Relaxed crystal structures

MgCdF4 (P2/c), relaxed in r2SCAN:
{"group": "P2/c", "cell": {"a": 4.974, "b": 5.745, "c": 5.304, "beta": 93.51}, "sites": [["Mg", "2e", 0, 0.1548, 0.25], ["Cd", "2f", 0.5, 0.6873, 0.25], ["F", "4g", 0.2148, 0.0928, 0.947], ["F", "4g", 0.2547, 0.3828, 0.3952]]}
